Relaxed structures from a DFT study of these cases:
- a bilayer of α-In2Se3 (fourfold side down) on α-In2Se3 (fourfold side up) in AcBbA BcCaB stacking; sites lettered from the bottom, anions in capitals
- a bilayer of α-In2Se3 (fourfold side down) on α-In2Se3 (fourfold side up) midway between AcBbA BcCaB and AcBbA CaAbC stacking; sites lettered from the bottom, anions in capitals

They can include metastable forms, forms that only their symmetry keeps from distorting, and reference structures, such as a clean host or a free molecule. Many lattices were held, and may come from another functional.

A free-standing sheet (4 In and 6 Se atoms), relaxed in r2SCAN+rVV10:
10
Lattice="3.4881 -2.0138 0 3.4881 2.0138 0 0 0 31" pbc="T T F"
Se 0 0 7.183
In 4.651 0 8.496
Se 2.325 0 10.183
In 2.325 0 12.692
Se 0 0 13.935
Se 2.325 0 17.065
In 4.651 0 18.308
Se 4.651 0 20.817
In 0 0 22.503
Se 2.325 0 23.817

A free-standing sheet (4 In and 6 Se atoms), relaxed in r2SCAN+rVV10 with the layers' lateral shift held:
10
Lattice="3.4881 -2.0138 0 3.4881 2.0138 0 0 0 31" pbc="T T F"
Se 6.969 0 7.11
In 4.644 0 8.424
Se 2.319 0 10.111
In 2.338 0 12.62
Se 0.008 0 13.863
Se 3.497 0 17.137
In 5.826 0 18.38
Se 5.807 0 20.889
In 1.155 0 22.576
Se 3.481 0 23.89

A free-standing sheet (4 In and 6 Se atoms), relaxed in rev-vdW-DF2:
10
Lattice="3.5131 -2.0283 0 3.5131 2.0283 0 0 0 31" pbc="T T F"
Se 0 0 7.153
In 4.684 0 8.49
Se 2.342 0 10.173
In 2.342 0 12.713
Se 0 0 13.982
Se 2.342 0 17.02
In 4.684 0 18.287
Se 4.684 0 20.826
In 0 0 22.51
Se 2.342 0 23.847

A free-standing sheet (4 In and 6 Se atoms), relaxed in rev-vdW-DF2 with the layers' lateral shift held:
10
Lattice="3.5131 -2.0283 0 3.5131 2.0283 0 0 0 31" pbc="T T F"
Se 7.019 0 7.085
In 4.677 0 8.422
Se 2.335 0 10.106
In 2.355 0 12.645
Se 0.008 0 13.914
Se 3.521 0 17.086
In 5.868 0 18.355
Se 5.848 0 20.894
In 1.164 0 22.578
Se 3.506 0 23.915

A free-standing sheet (2 In and 3 Se atoms), relaxed in LDA with the lattice free:
5
Lattice="3.4482 -1.9908 0 3.4482 1.9908 0 0 0 21" pbc="T T F"
Se 0 0 7.145
In 2.299 0 8.391
Se 2.299 0 10.888
In 4.598 0 12.534
Se 0 0 13.849

A free-standing sheet (4 In and 6 Se atoms), relaxed in LDA:
10
Lattice="3.4482 -1.9908 0 3.4482 1.9908 0 0 0 31" pbc="T T F"
Se 0 0 7.344
In 4.598 0 8.659
Se 2.299 0 10.305
In 2.299 0 12.804
Se 0 0 14.055
Se 2.299 0 16.947
In 4.598 0 18.196
Se 4.598 0 20.695
In 0 0 22.341
Se 2.299 0 23.656

A free-standing sheet (4 In and 6 Se atoms), relaxed in LDA with the layers' lateral shift held:
10
Lattice="3.4482 -1.9908 0 3.4482 1.9908 0 0 0 31" pbc="T T F"
Se 6.883 0 7.268
In 4.583 0 8.582
Se 2.288 0 10.228
In 2.321 0 12.727
Se 0.017 0 13.977
Se 3.465 0 17.023
In 5.769 0 18.273
Se 5.736 0 20.772
In 1.135 0 22.418
Se 3.435 0 23.732
